Relaxed structures from a DFT study of CH3CH2CH2C adsorbed on Si-terminated TiSi(210) (axes b < c < a)

They can include metastable forms and reference structures, such as a clean host or a free molecule. Learned potentials proposed many of the starting structures, and made any amorphous part.

A slab (C4H7Si32Ti32), relaxed in rev-vdW-DF2 with the first 36 atoms held:
75
Lattice="10.9641 0 0 -4.5495 8.8918 0 0 0 25" pbc="T T F"
Si -0.157 1.901 6
Si 4.657 3.206 6
Si -2.432 6.347 6
Si 2.382 7.652 6
Ti 2.087 3.151 6.142
Ti 6.984 4.295 6.142
Ti -0.188 7.597 6.142
Ti 4.709 8.741 6.142
Ti 1.447 0.019 6.636
Ti 6.344 1.162 6.636
Ti -0.828 4.465 6.636
Ti 4.069 5.608 6.636
Si 3.774 1.107 6.778
Si 8.588 2.413 6.778
Si 1.499 5.553 6.778
Si 6.313 6.859 6.778
Si 8.401 0.67 8.426
Si 2.251 1.975 8.426
Si 6.126 5.116 8.426
Si -0.024 6.421 8.426
Ti -0.319 1.92 8.568
Ti 4.578 3.064 8.568
Ti -2.594 6.366 8.568
Ti 2.303 7.51 8.568
Ti 7.73 3.234 9.062
Ti 1.663 4.377 9.062
Ti 5.455 7.68 9.062
Ti -0.612 8.823 9.062
Si 6.182 1.181 9.204
Si -0.907 4.322 9.204
Si 3.907 5.627 9.204
Si -3.182 8.768 9.204
Si -0.155 0.744 10.852
Si 3.72 3.885 10.852
Si -2.43 5.19 10.852
Si 1.445 8.331 10.852
Ti 8.233 0.71 11.032
Ti 2.174 1.819 11.033
Ti 5.956 5.14 11.034
Ti -0.104 6.269 11.044
Ti 5.328 2 11.518
Ti -0.755 3.139 11.508
Ti 3.046 6.437 11.5
Ti -3.02 7.572 11.507
Si 7.618 3.14 11.641
Si 1.515 4.346 11.624
Si 5.349 7.582 11.607
Si -0.759 8.791 11.625
Ti -2.516 5.1 13.341
Ti -0.257 0.669 13.438
Ti 3.606 3.928 13.352
Si 3.868 8.319 13.406
Ti 1.295 8.357 13.354
Si 1.351 2.742 13.478
Si 6.166 3.929 13.534
Si -0.978 7.172 13.531
Ti 2.951 0.829 13.774
Ti 7.874 1.908 13.84
Ti 0.691 5.302 13.773
Ti 5.596 6.358 13.756
Si 5.217 1.841 14.195
Si -0.887 3.289 14.2
Si 2.976 6.287 14.198
Si -3.218 7.644 14.198
C 9.627 1.581 14.919
H 7.629 1.602 15.851
C 8.749 1.431 16.115
H 8.748 0.38 16.459
H 8.919 3.42 16.946
H 0.233 2.36 17.133
C 9.026 2.377 17.294
C -0.547 2.158 17.882
H 8.253 2.218 18.064
H -0.422 1.116 18.217
H -0.375 2.815 18.746

A slab (C4H7Si32Ti32), relaxed in rev-vdW-DF2 with the first 36 atoms held:
75
Lattice="10.9641 0 0 -4.5495 8.8918 0 0 0 25" pbc="T T F"
Si -0.157 1.901 6
Si 4.657 3.206 6
Si -2.432 6.347 6
Si 2.382 7.652 6
Ti 2.087 3.151 6.142
Ti 6.984 4.295 6.142
Ti -0.188 7.597 6.142
Ti 4.709 8.741 6.142
Ti 1.447 0.019 6.636
Ti 6.344 1.162 6.636
Ti -0.828 4.465 6.636
Ti 4.069 5.608 6.636
Si 3.774 1.107 6.778
Si 8.588 2.413 6.778
Si 1.499 5.553 6.778
Si 6.313 6.859 6.778
Si 8.401 0.67 8.426
Si 2.251 1.975 8.426
Si 6.126 5.116 8.426
Si -0.024 6.421 8.426
Ti -0.319 1.92 8.568
Ti 4.578 3.064 8.568
Ti -2.594 6.366 8.568
Ti 2.303 7.51 8.568
Ti 7.73 3.234 9.062
Ti 1.663 4.377 9.062
Ti 5.455 7.68 9.062
Ti -0.612 8.823 9.062
Si 6.182 1.181 9.204
Si -0.907 4.322 9.204
Si 3.907 5.627 9.204
Si -3.182 8.768 9.204
Si -0.155 0.744 10.852
Si 3.72 3.885 10.852
Si -2.43 5.19 10.852
Si 1.445 8.331 10.852
Ti 8.23 0.693 11.043
Ti 2.184 1.818 11.036
Ti 5.957 5.146 11.031
Ti -0.103 6.268 11.035
Ti 5.311 1.995 11.532
Ti -0.75 3.146 11.502
Ti 3.034 6.456 11.506
Ti -3.024 7.585 11.501
Si 7.622 3.133 11.626
Si 1.522 4.344 11.609
Si 5.341 7.581 11.625
Si -0.757 8.788 11.643
Ti -2.463 5.075 13.348
Ti 1.325 8.328 13.342
Ti -0.215 0.613 13.352
Si 1.267 2.716 13.443
Ti 3.612 3.855 13.412
Si 6.221 3.936 13.485
Si -0.955 7.148 13.524
Si 3.906 8.355 13.532
Ti 7.908 1.907 13.776
Ti 0.679 5.261 13.758
Ti 5.607 6.351 13.766
Ti 2.97 0.84 13.856
Si 5.353 1.815 14.24
Si -0.918 3.185 14.199
Si 2.978 6.26 14.188
Si -3.205 7.61 14.175
C 3.691 2.377 14.968
H -1.073 8.844 16.279
C 3.451 2.793 16.407
H 2.363 2.944 16.549
H 3.925 3.767 16.63
C 3.259 0.4 17.27
H 5.035 1.634 17.326
H 2.165 0.488 17.36
C 3.942 1.75 17.427
H -0.941 8.562 18.015
H 3.759 2.145 18.441

A slab (C4H7Si32Ti32), relaxed in rev-vdW-DF2 with the first 36 atoms held:
75
Lattice="10.9641 0 0 -4.5495 8.8918 0 0 0 25" pbc="T T F"
Si -0.157 1.901 6
Si 4.657 3.206 6
Si -2.432 6.347 6
Si 2.382 7.652 6
Ti 2.087 3.151 6.142
Ti 6.984 4.295 6.142
Ti -0.188 7.597 6.142
Ti 4.709 8.741 6.142
Ti 1.447 0.019 6.636
Ti 6.344 1.162 6.636
Ti -0.828 4.465 6.636
Ti 4.069 5.608 6.636
Si 3.774 1.107 6.778
Si 8.588 2.413 6.778
Si 1.499 5.553 6.778
Si 6.313 6.859 6.778
Si 8.401 0.67 8.426
Si 2.251 1.975 8.426
Si 6.126 5.116 8.426
Si -0.024 6.421 8.426
Ti -0.319 1.92 8.568
Ti 4.578 3.064 8.568
Ti -2.594 6.366 8.568
Ti 2.303 7.51 8.568
Ti 7.73 3.234 9.062
Ti 1.663 4.377 9.062
Ti 5.455 7.68 9.062
Ti -0.612 8.823 9.062
Si 6.182 1.181 9.204
Si -0.907 4.322 9.204
Si 3.907 5.627 9.204
Si -3.182 8.768 9.204
Si -0.155 0.744 10.852
Si 3.72 3.885 10.852
Si -2.43 5.19 10.852
Si 1.445 8.331 10.852
Ti 8.231 0.693 11.034
Ti 2.17 1.825 11.044
Ti 5.958 5.157 11.032
Ti -0.101 6.265 11.032
Ti 5.321 1.992 11.495
Ti -0.746 3.127 11.505
Ti 3.054 6.446 11.518
Ti -3.03 7.585 11.507
Si 7.625 3.136 11.606
Si 1.515 4.346 11.625
Si 5.345 7.585 11.645
Si -0.76 8.793 11.622
Ti -0.245 0.659 13.34
Ti 3.567 3.909 13.354
Si 6.137 3.87 13.398
Ti 1.33 8.371 13.351
Si 1.293 2.728 13.531
Ti -2.547 5.122 13.451
Si -0.928 7.19 13.473
Si 3.891 8.373 13.534
Ti 2.964 0.86 13.768
Ti 7.868 1.912 13.755
Ti 0.672 5.277 13.772
Ti 5.601 6.349 13.85
Si 5.248 1.837 14.189
Si -0.949 3.203 14.195
Si 2.942 6.285 14.196
Si -3.161 7.748 14.197
C 7.358 6.06 14.946
H 5.355 6.048 15.865
C 6.48 5.962 16.153
H 6.483 3.804 16.307
H 6.604 6.837 16.816
H -2.191 4.622 16.99
C 6.601 4.672 16.977
H 5.766 4.631 17.697
C 7.938 4.598 17.707
H 8.017 3.671 18.292
H 8.061 5.446 18.398

A slab (C4H7Si32Ti32), relaxed in rev-vdW-DF2 with the first 36 atoms held:
75
Lattice="10.9641 0 0 -4.5495 8.8918 0 0 0 25" pbc="T T F"
Si -0.157 1.901 6
Si 4.657 3.206 6
Si -2.432 6.347 6
Si 2.382 7.652 6
Ti 2.087 3.151 6.142
Ti 6.984 4.295 6.142
Ti -0.188 7.597 6.142
Ti 4.709 8.741 6.142
Ti 1.447 0.019 6.636
Ti 6.344 1.162 6.636
Ti -0.828 4.465 6.636
Ti 4.069 5.608 6.636
Si 3.774 1.107 6.778
Si 8.588 2.413 6.778
Si 1.499 5.553 6.778
Si 6.313 6.859 6.778
Si 8.401 0.67 8.426
Si 2.251 1.975 8.426
Si 6.126 5.116 8.426
Si -0.024 6.421 8.426
Ti -0.319 1.92 8.568
Ti 4.578 3.064 8.568
Ti -2.594 6.366 8.568
Ti 2.303 7.51 8.568
Ti 7.73 3.234 9.062
Ti 1.663 4.377 9.062
Ti 5.455 7.68 9.062
Ti -0.612 8.823 9.062
Si 6.182 1.181 9.204
Si -0.907 4.322 9.204
Si 3.907 5.627 9.204
Si -3.182 8.768 9.204
Si -0.155 0.744 10.852
Si 3.72 3.885 10.852
Si -2.43 5.19 10.852
Si 1.445 8.331 10.852
Ti 8.233 0.711 11.032
Ti 2.174 1.819 11.032
Ti 5.956 5.139 11.034
Ti -0.105 6.27 11.043
Ti 5.329 2 11.519
Ti -0.755 3.139 11.507
Ti 3.046 6.438 11.495
Ti -3.02 7.573 11.505
Si 7.619 3.139 11.645
Si 1.515 4.347 11.622
Si 5.35 7.582 11.606
Si -0.759 8.792 11.625
Ti -2.52 5.106 13.34
Ti 3.605 3.925 13.351
Si 3.862 8.316 13.397
Ti 1.292 8.354 13.354
Ti -0.272 0.677 13.451
Si 1.348 2.744 13.474
Si 6.165 3.928 13.535
Si -0.982 7.175 13.531
Ti 2.947 0.832 13.772
Ti 0.69 5.306 13.768
Ti 5.594 6.358 13.755
Ti 7.876 1.903 13.85
Si 5.218 1.839 14.196
Si -0.886 3.303 14.196
Si 2.973 6.283 14.189
Si -3.223 7.649 14.194
C 9.634 1.615 14.944
H 7.632 1.606 15.865
C 8.757 1.518 16.152
H 4.203 8.252 16.307
H 8.881 2.394 16.814
H 0.085 0.173 16.981
C 8.877 0.228 16.976
C 10.217 0.147 17.7
H 8.045 0.19 17.7
H 5.747 8.109 18.281
H 10.344 0.992 18.396
